Relaxed structures: amorphous Sb20Ge18Se62

A learned potential made each cell by melting and quenching, and DFT then relaxed it at 0 K.

A cell of the glass, with its volume free (18 Ge, 20 Sb and 62 Se atoms), relaxed in r2SCAN+rVV10:
100
Lattice="14.5023 0 0 0 14.5023 0 0 0 14.5023" pbc="T T T"
Se 4.323 4.829 0.173
Se 14.324 11.009 0.189
Ge 0.912 1.709 0.269
Se 6.462 8.348 0.319
Se 3.305 1.359 0.498
Se 11.141 1.539 0.523
Ge 1.953 5.649 0.713
Se 8.759 10.894 0.738
Ge 9.817 3.426 0.802
Se 11.326 5.202 1.168
Ge 4.974 6.769 1.274
Sb 9.507 7.003 1.456
Se 11.488 8.696 1.812
Se 3.225 8.215 2.011
Sb 6.451 11.522 1.968
Se 2.958 12.315 2.087
Se 0.246 0.655 2.299
Ge 2.583 0.141 2.409
Sb 14.247 11.927 2.604
Se 11.663 12.476 2.705
Se 8.459 3.12 2.793
Ge 10.102 10.581 2.917
Sb 9.999 0.789 3.032
Se 2.127 4.598 3.195
Se 5.814 6.088 3.442
Sb 4.383 3.233 3.604
Se 0.178 9.478 3.598
Se 6.611 9.544 3.655
Se 12.048 2.114 3.818
Se 13.313 5.903 3.836
Se 7.392 13.043 3.861
Sb 3.402 6.791 4.202
Se 9.381 6.758 4.366
Se 3.454 0.874 4.45
Sb 11.773 7.887 4.535
Ge 9.815 4.268 4.834
Ge 7.523 11.076 5.227
Se 2.033 12.225 5.599
Se 9.6 0.217 5.831
Ge 0.638 10.354 5.751
Ge 11.654 1.322 6.03
Se 3.718 4.166 5.999
Se 14.356 3.337 6.06
Sb 0.031 5.881 6.128
Se 9.663 10.525 6.066
Se 13.65 14.474 6.133
Se 7.746 3.932 6.289
Se 12.875 10.8 6.456
Se 12.278 6.855 7.23
Se 1.538 8.717 7.16
Ge 4.061 9.873 7.18
Se 6.341 11.353 7.245
Se 11.372 2.956 7.711
Ge 13.068 12.846 7.714
Sb 1.539 2.312 7.77
Se 5.285 1.323 7.947
Sb 8.866 2.348 8.046
Sb 2.389 13.247 8.075
Sb 5.157 3.951 8.162
Se 8.222 7.858 8.177
Se 4.398 7.694 8.528
Sb 8.663 10.413 8.516
Sb 13.588 8.755 8.649
Se 11.048 13.21 8.871
Se 2.721 4.153 9.22
Se 3.732 11.342 9.232
Se 0.225 12.526 9.342
Se 14.235 2.089 9.641
Se 8.878 4.478 9.742
Ge 6.417 7.827 9.695
Se 11.114 9.469 9.849
Se 14.116 6.377 9.968
Ge 5.062 0.681 10.224
Se 6.565 13.391 10.634
Sb 11.779 11.748 10.924
Se 2.906 14.42 10.851
Se 6.722 9.642 11.259
Se 0.722 9.805 11.294
Se 9.704 1.042 11.393
Se 6.293 6.126 11.401
Sb 11.594 6.381 11.386
Sb 3.297 9.225 11.445
Sb 1.501 2.121 11.487
Ge 9.601 3.41 11.7
Se 5.891 2.253 11.812
Ge 0.39 7.54 11.915
Se 9.404 11.947 11.915
Ge 7.498 0.512 12.097
Se 11.855 3.908 12.165
Se 2.518 6.793 12.48
Ge 7.369 7.799 12.678
Se 14.482 0.539 12.934
Se 9.674 7.784 13.169
Se 13.064 7.316 13.363
Se 8.202 3.939 13.608
Se 3.815 10.472 13.689
Sb 2.045 12.296 14.099
Sb 9.872 13.126 14.221
Se 0.348 3.924 14.352
Se 7.533 14.309 14.373

A cell of the glass, with its volume free (18 Ge, 20 Sb and 62 Se atoms), relaxed in r2SCAN+rVV10:
100
Lattice="14.4733 0 0 0 14.4733 0 0 0 14.4733" pbc="T T T"
Se 8.274 5.299 0.192
Se 4.843 0.454 0.333
Sb 4.032 7.795 0.331
Se 13.797 2.303 0.537
Se 7.252 8.864 0.74
Sb 12.266 10.161 0.811
Sb 11.422 3.283 0.996
Ge 13.247 6.727 1.097
Se 2.497 5.06 1.268
Se 11.138 7.801 1.255
Se 0.381 8.294 1.942
Se 2.12 13.117 2.003
Se 7.749 2.232 2.078
Se 8.592 13.288 2.098
Ge 4.466 13.45 2.133
Ge 11.076 14.03 2.12
Se 5.345 11.248 2.248
Ge 4.064 3.495 2.522
Se 13.036 4.941 2.589
Se 5.657 5.486 2.848
Sb 9.241 10.884 3.175
Se 11.84 11.121 3.186
Sb 1.436 5.66 3.531
Se 10.771 1.607 3.644
Ge 7.431 4.02 3.589
Se 9.383 5.306 3.865
Se 3.244 7.802 4.027
Sb 7.659 0.51 4.087
Se 5.056 0.018 4.162
Se 14.237 14.339 4.212
Se 1.547 10.978 4.554
Se 2.923 3.97 4.846
Se 6.633 8.244 5.015
Se 10.378 8.371 4.963
Ge 12.484 1.116 5.199
Sb 4.858 6.164 5.416
Ge 8.508 6.93 5.418
Se 9.164 11.998 5.534
Se 6.708 2.99 5.559
Ge 1.805 8.912 5.667
Se 14.365 7.516 5.895
Se 13.079 3.292 6.007
Sb 0.45 12.765 6.205
Ge 10.074 10.088 6.594
Sb 4.54 12.218 6.625
Se 2.659 14.01 6.702
Sb 9.143 3.461 6.974
Se 11.615 0.199 7.234
Se 6.321 14.014 7.234
Se 12.269 10.654 7.319
Se 8.136 5.835 7.491
Se 3.145 8.914 7.616
Ge 13.085 8.464 7.685
Se 11.431 6.813 7.887
Ge 12.659 2.193 8.086
Se 8.593 9.47 8.317
Se 1.565 5.212 8.435
Se 0.495 1.792 8.577
Se 7.554 2.285 8.638
Ge 1.792 7.497 8.986
Se 4.648 11.603 9.236
Se 11.067 3.423 9.317
Se 3.742 0.976 9.536
Ge 5.521 13.78 9.451
Se 14.334 8.654 9.688
Se 0.481 12.431 9.902
Se 5.214 4.369 9.973
Se 10.477 12.505 10.012
Sb 9.122 1.187 10.345
Ge 9.661 10.302 10.256
Ge 2.967 4.968 10.389
Sb 11.605 6.508 10.481
Sb 1.138 0.426 10.725
Se 9.054 6.051 10.822
Se 2.963 7.283 11.017
Se 11.493 9.09 11.224
Se 7.066 14.019 11.176
Se 12.731 0.529 11.371
Se 7.704 9.943 11.544
Sb 2.419 10.814 11.518
Sb 12.736 12.319 11.486
Sb 4.809 2.411 11.642
Se 2.309 3.4 12.034
Se 8.047 2.565 12.317
Se 3.452 12.963 12.55
Ge 9.292 4.551 12.665
Se 4.593 9.628 12.944
Se 11.612 4.304 13.031
Se 4.979 6.175 13.071
Se 14.212 6.44 13.406
Sb 9.144 8.694 13.375
Se 0.685 10.223 13.355
Ge 12.799 0.54 13.811
Se 10.098 11.068 14.143
Ge 1.373 8.069 14.158
Se 10.5 0.687 14.333
Sb 6.324 11.117 14.329
Se 13.918 13.019 14.258
Sb 2.19 14.454 14.296
Sb 5.887 4.161 14.375

A cell of the glass, with its volume free (18 Ge, 20 Sb and 62 Se atoms), relaxed in r2SCAN+rVV10:
100
Lattice="14.5281 0 0 0 14.5281 0 0 0 14.5281" pbc="T T T"
Se 5.62 4.545 0.176
Se 12.69 5.872 0.262
Se 6.901 8.056 0.617
Se 10.953 8.503 0.643
Sb 10.503 13.92 0.579
Sb 2.89 4.449 0.87
Se 8.625 11.2 1.204
Se 12.454 12.338 1.363
Se 9.296 3.42 1.506
Ge 2.852 11.636 1.504
Ge 2.381 1.096 1.703
Se 1.565 7.539 1.697
Se 4.79 10.269 1.656
Se 3.894 13.783 1.755
Ge 7.437 5.15 1.986
Se 14.395 4.212 2.243
Se 0.198 0.447 2.425
Sb 10.731 10.216 2.553
Se 6.885 0.788 3.036
Se 3.408 2.776 3.027
Se 1.144 11.123 3.046
Ge 9.07 1.822 3.14
Se 10.802 0.23 3.214
Ge 0.068 6.453 3.174
Se 9.071 8.216 3.612
Se 12.849 7.922 3.72
Se 6.138 4.29 3.933
Ge 0.882 13.273 3.947
Sb 10.669 6.098 4.046
Sb 8.275 12.776 4.472
Sb 0.767 3.334 4.551
Se 6.514 10.817 4.912
Se 12.495 3.339 4.952
Se 1.192 5.817 5.184
Sb 6.534 1.726 5.447
Sb 8.021 5.268 5.437
Se 6.061 7.508 5.406
Se 2.641 13.909 5.428
Se 9.028 2.67 5.467
Se 13.687 12.719 5.524
Se 10.249 11.48 5.741
Sb 8.135 9.152 5.946
Se 7.584 14.044 6.598
Se 11.005 6.381 6.683
Sb 12.074 0.636 6.794
Se 3.222 10.086 6.947
Ge 12.276 4.425 7.008
Ge 0.831 13.678 6.962
Se 14.489 1.276 7.476
Ge 5.5 7.084 7.679
Se 14.116 9.212 7.978
Se 2.969 2.782 8.132
Se 6.284 4.889 8.243
Se 3.201 6.785 8.183
Sb 9.709 12.095 8.228
Se 14.218 4.867 8.3
Sb 5.249 11.024 8.256
Se 11.312 2.699 8.502
Ge 1.536 10.362 8.606
Se 11.946 13.313 8.727
Se 10.447 9.647 8.862
Ge 4.001 4.702 8.983
Se 6.537 8.823 8.96
Se 1.198 12.697 9.062
Se 6.113 1.532 9.287
Se 9.063 6.225 9.819
Ge 13.268 3.396 9.924
Sb 12.69 10.019 10.039
Sb 3.822 1.842 10.531
Se 2.17 9.581 10.747
Ge 4.086 11.024 10.705
Se 0.186 1.977 11.08
Se 12.486 7.61 11.092
Ge 7.295 1.067 11.3
Se 4.078 4.331 11.318
Se 9.251 2.334 11.535
Se 3.69 13.242 11.48
Se 7.726 13.26 11.455
Se 11.981 4.391 11.592
Sb 7.913 4.704 11.618
Ge 10.134 7.351 11.611
Sb 12.428 0.267 11.941
Se 9.066 9.456 12.015
Se 5.703 10.234 12.306
Se 10.891 12.497 12.517
Se 14.507 13.349 12.552
Se 1.207 5.428 12.771
Se 5.716 1.392 13.056
Sb 5.701 13.231 13.133
Ge 6.025 6.625 13.281
Sb 13.762 3.812 13.429
Se 9.562 5.803 13.362
Se 3.631 7.44 13.469
Sb 13.018 11.422 13.458
Se 2.091 10.956 13.896
Sb 0.056 7.441 14.033
Ge 4.098 9.643 14.004
Se 2.253 2.186 14.14
Se 12.127 1.284 14.339
Ge 8.81 9.219 14.377

A cell of the glass, with its volume free (18 Ge, 20 Sb and 62 Se atoms), relaxed in r2SCAN+rVV10:
100
Lattice="14.4749 0 0 0 14.4749 0 0 0 14.4749" pbc="T T T"
Se 12.26 5.413 0.041
Se 8.514 0.38 0.26
Ge 7.446 2.535 0.414
Se 6.773 7.095 0.55
Se 0.888 7.288 0.714
Ge 13.672 3.801 0.922
Se 3.588 4.486 1.189
Sb 11.956 9.552 1.233
Se 13.208 12.048 1.205
Se 9.607 10.903 1.327
Sb 6.274 9.552 1.4
Se 1.517 14.18 1.358
Se 12.635 1.687 1.483
Ge 10.573 4.936 1.827
Se 9.981 7.359 1.851
Sb 4.207 0.544 2.007
Se 3.793 9.148 2.018
Sb 5.746 5.402 2.288
Ge 1.931 5.811 2.273
Se 6.699 2.387 2.686
Se 4.624 12.599 2.703
Sb 10.557 12.932 2.848
Se 0.05 4.514 3.047
Sb 0.714 1.154 3.418
Ge 13.709 11.672 3.475
Se 8.113 13.318 3.595
Sb 8.926 1.302 3.716
Se 0.854 9.946 3.76
Se 6.781 8.94 3.862
Se 2.75 6.848 4.244
Se 3.257 1.406 4.252
Sb 9.141 7.811 4.314
Se 11.537 10.897 4.265
Se 8.224 5.366 4.554
Se 14.231 13.585 4.772
Se 11.486 3.475 5.119
Sb 3.549 12.706 5.154
Se 12.705 7.832 5.498
Sb 1.06 5.71 5.93
Ge 0.112 9.212 5.904
Se 7.9 1.95 5.971
Se 11.203 14.024 5.982
Se 4.506 10.505 6.264
Se 5.443 14.014 6.331
Sb 5.01 5.325 6.421
Se 8.406 11.479 6.41
Ge 11.993 1.739 6.635
Sb 9.423 4.243 6.628
Se 14.359 1.836 6.858
Se 2.77 4.128 7.115
Se 14.036 11.165 7.145
Ge 6.208 11.904 7.133
Se 1.592 7.968 7.25
Se 9.797 6.995 7.468
Ge 12.096 7.17 7.745
Sb 9.246 14.266 7.711
Ge 10.137 10.223 7.88
Se 6.433 3.982 8.224
Se 13.2 5.14 8.199
Se 4.95 7.296 8.156
Se 2.154 13.354 8.283
Se 10.883 1.78 8.721
Sb 14.26 14.371 8.695
Ge 14.249 10.143 9.274
Se 6.117 12.084 9.529
Se 10.265 12.343 9.51
Se 12.396 8.696 9.597
Se 8.695 9.094 9.557
Ge 5.534 5.622 9.707
Sb 1.599 5.704 9.819
Se 1.991 9.609 10
Se 4.764 1.199 10.12
Ge 8.223 11.249 10.222
Ge 2.783 14.414 10.294
Se 0.864 1.331 10.601
Se 8.24 0.66 10.896
Se 3.741 4.597 10.942
Sb 13.548 4.636 10.88
Se 13.825 11.875 10.891
Se 10.87 5.869 11.105
Se 6.964 6.483 11.379
Sb 9.457 3.952 11.696
Ge 1.494 11.188 11.695
Se 0.215 6.707 11.797
Sb 6.021 0.277 12.193
Se 3.021 12.958 12.17
Se 11.357 2.217 12.405
Se 4.026 8.432 12.604
Se 7.799 11.385 12.603
Ge 9.77 0.527 12.721
Se 11.289 13.196 12.95
Sb 5.049 6.068 13.136
Se 11.391 9.406 13.112
Se 5.684 2.645 13.32
Ge 9.995 11.269 13.411
Se 0.777 3.098 13.757
Se 1.088 10.468 13.906
Sb 14.206 0.738 14.075
Se 8.781 4.448 14.402
Ge 2.636 8.748 14.473

A cell of the glass, with its volume free (18 Ge, 20 Sb and 62 Se atoms), relaxed in r2SCAN+rVV10:
100
Lattice="14.3695 0 0 0 14.3695 0 0 0 14.3695" pbc="T T T"
Ge 11.895 13.511 0.297
Ge 11.544 5.558 0.384
Sb 0.67 6.069 0.589
Sb 2.067 12.896 0.775
Se 12.779 3.568 0.861
Se 9.775 0.109 0.989
Se 2.393 8.006 0.991
Se 12.825 7.375 1.246
Se 6.895 8.335 1.248
Se 9.38 5.309 1.286
Se 10.184 10.39 1.411
Se 0.598 10.936 1.62
Se 3.96 1.686 1.805
Se 4.5 5.234 1.908
Sb 6.109 3.161 1.957
Se 0.658 0.226 2.103
Sb 7.164 12.066 2.33
Se 4.506 12.04 2.541
Sb 9.039 8.269 2.718
Sb 13.345 12.669 2.737
Se 1.212 5.161 2.947
Ge 5.863 6.905 2.859
Ge 13.404 4.271 3.121
Sb 11.055 0.713 3.187
Ge 4.715 14.317 3.27
Se 7.056 0.084 3.445
Se 9.534 2.562 3.987
Se 10.021 12.835 4.121
Se 11.856 5.693 4.174
Se 12.251 9.724 4.155
Se 7.52 6.034 4.294
Se 4.59 8.279 4.313
Se 13.536 2.468 4.621
Se 1.667 9.664 4.738
Se 8.199 9.929 4.669
Se 3.325 14.12 5.165
Se 5.554 3.035 5.548
Ge 13.968 10.49 5.587
Se 14.22 12.854 5.646
Sb 11.344 3.571 5.655
Sb 3.556 4.921 5.681
Ge 10.407 9.158 5.924
Sb 6.549 8.035 6.037
Se 0.715 6.242 6.431
Ge 3.907 1.616 6.511
Ge 10.041 13.064 6.465
Se 2.198 3.158 6.997
Sb 1.891 8.508 7.041
Se 8.572 4.012 7.088
Se 5.124 10.496 7.145
Se 11.145 0.653 7.175
Se 7.781 13.26 7.174
Se 11.165 11.14 7.326
Se 11.179 6.497 7.536
Se 4.735 6.296 7.613
Ge 13.474 14.28 7.735
Se 14.037 9.63 7.804
Ge 7.173 11.233 8.203
Se 4.361 0.217 8.366
Sb 6.364 4.313 8.507
Se 8.417 9.263 8.458
Sb 13.565 6.243 8.631
Se 13.146 3.704 8.826
Sb 9.935 4.801 9.148
Se 2.516 11.7 9.522
Sb 4.546 10.066 9.74
Ge 10.146 10.69 9.71
Se 13.058 12.633 9.705
Se 7.688 5.993 10.012
Se 0.968 1.446 10.053
Se 7.15 1.779 10.15
Se 11.78 8.862 10.132
Ge 4.817 1.493 10.329
Se 3.833 3.666 10.275
Se 9.632 0.042 10.377
Se 6.374 11.809 10.36
Ge 11.643 13.695 11.244
Se 1.165 5.491 11.306
Sb 14.059 3.314 11.395
Ge 1.933 11.124 11.715
Se 0.87 8.994 11.857
Se 4.425 6.996 12.048
Se 4.21 0.079 12.136
Ge 1.885 0.653 12.059
Sb 8.275 1.107 12.436
Se 9.874 3.154 12.407
Se 11.356 5.964 12.383
Se 8.762 9.067 12.36
Sb 11.373 8.624 12.637
Sb 3.248 4.587 12.654
Se 0.656 12.934 12.7
Se 12.569 0.743 12.909
Se 11.193 11.867 12.9
Se 3.905 10.612 12.989
Ge 2.888 8.422 13.08
Sb 8.298 5.08 13.177
Se 1.425 2.304 13.618
Se 6.353 3.283 13.688
Ge 9.02 10.902 13.8
Se 7.123 12.248 13.995

A cell of the glass, with its volume free (18 Ge, 20 Sb and 62 Se atoms), relaxed in r2SCAN+rVV10:
100
Lattice="14.604 0 0 0 14.604 0 0 0 14.604" pbc="T T T"
Sb 7.402 9.977 0.02
Se 4.897 0.846 0.378
Se 13.866 4.053 0.389
Sb 3.171 6.462 0.568
Sb 0.729 9.851 0.877
Se 8.414 7.036 1.026
Ge 4.428 10.979 1.121
Se 2.523 4.051 1.386
Se 8.98 11.777 1.426
Ge 6.659 5.495 1.546
Se 0.327 7.324 1.53
Sb 11.327 10.591 1.927
Se 7.569 3.375 2.118
Se 5.939 9.412 2.075
Se 3.878 12.652 2.7
Se 11.184 5.157 2.766
Ge 9.66 6.966 3.061
Se 14.486 12.522 3.099
Se 11.945 1.063 3.175
Se 5.187 6.241 3.274
Ge 3.696 4.389 3.379
Se 2.016 9.35 3.502
Se 1.19 1.436 3.587
Se 10.407 9.065 3.829
Se 8.088 14.553 3.987
Se 4.737 2.39 4.093
Sb 9.248 3.867 4.089
Sb 14.601 5.013 4.055
Sb 13.994 9.092 4.153
Sb 2.097 11.819 4.4
Ge 10.31 0.102 4.684
Ge 13.738 1.444 4.766
Se 10.993 12.364 4.807
Se 8.473 6.193 4.937
Se 2.374 5.11 5.192
Ge 13.335 12.535 5.165
Se 13.847 6.99 5.635
Sb 2.84 1.707 5.707
Se 13.4 3.524 5.842
Se 4.323 14.086 5.827
Ge 6.638 0.9 6.015
Se 13.989 10.561 6.324
Se 13.939 14.394 6.51
Se 10.448 1.171 6.77
Se 2.695 8.616 6.872
Se 7.579 4.1 7.391
Ge 9.628 13.583 7.635
Sb 5.079 4.717 8.063
Se 7.207 14.226 8.174
Se 5.241 11.29 8.409
Se 1.793 5.26 8.467
Se 10.049 7.108 8.456
Se 6.298 7.955 8.541
Ge 4.018 13.451 8.455
Se 4.578 2.223 8.609
Sb 0.979 7.729 8.593
Ge 3.159 10.26 8.565
Se 8.829 10.742 8.605
Se 1.784 12.186 8.576
Se 13.75 2.225 8.974
Se 10.634 3.524 9.267
Ge 6.937 1.777 9.417
Ge 8.449 8.537 9.414
Sb 8.647 5.182 9.517
Se 10.916 13.715 9.782
Sb 1.266 0.788 9.913
Ge 0.359 4.001 9.894
Se 2.57 8.839 10.423
Ge 10.136 11.596 10.379
Se 5.25 5.068 10.638
Se 13.49 5.622 10.805
Se 11.67 9.845 10.803
Sb 5.55 7.63 11.022
Ge 11.684 4.105 11.292
Se 14.236 13.917 11.271
Se 6.497 0.235 11.541
Se 1.688 2.866 11.468
Se 8.139 8.005 11.702
Se 3.338 14.247 11.658
Sb 8.973 1.259 11.894
Sb 1.543 12.303 11.983
Se 8.549 11.85 12.175
Se 12.092 2.073 12.392
Sb 5.423 2.284 12.843
Se 1.931 6.088 12.892
Se 14.534 9.615 12.856
Se 7.814 3.334 13.024
Se 10.574 5.391 12.963
Ge 12.285 10.232 13.045
Sb 14.083 6.363 13.789
Se 12.151 12.506 13.794
Sb 2.486 0.697 13.942
Se 5.794 11.954 14.038
Ge 9.794 12.798 13.954
Se 5.492 5.543 14.068
Se 3.016 9.678 14.286
Se 9.239 0.405 14.389
Sb 11.377 3.452 14.572
Se 11.123 8.833 14.586
Se 1.43 13.015 14.572
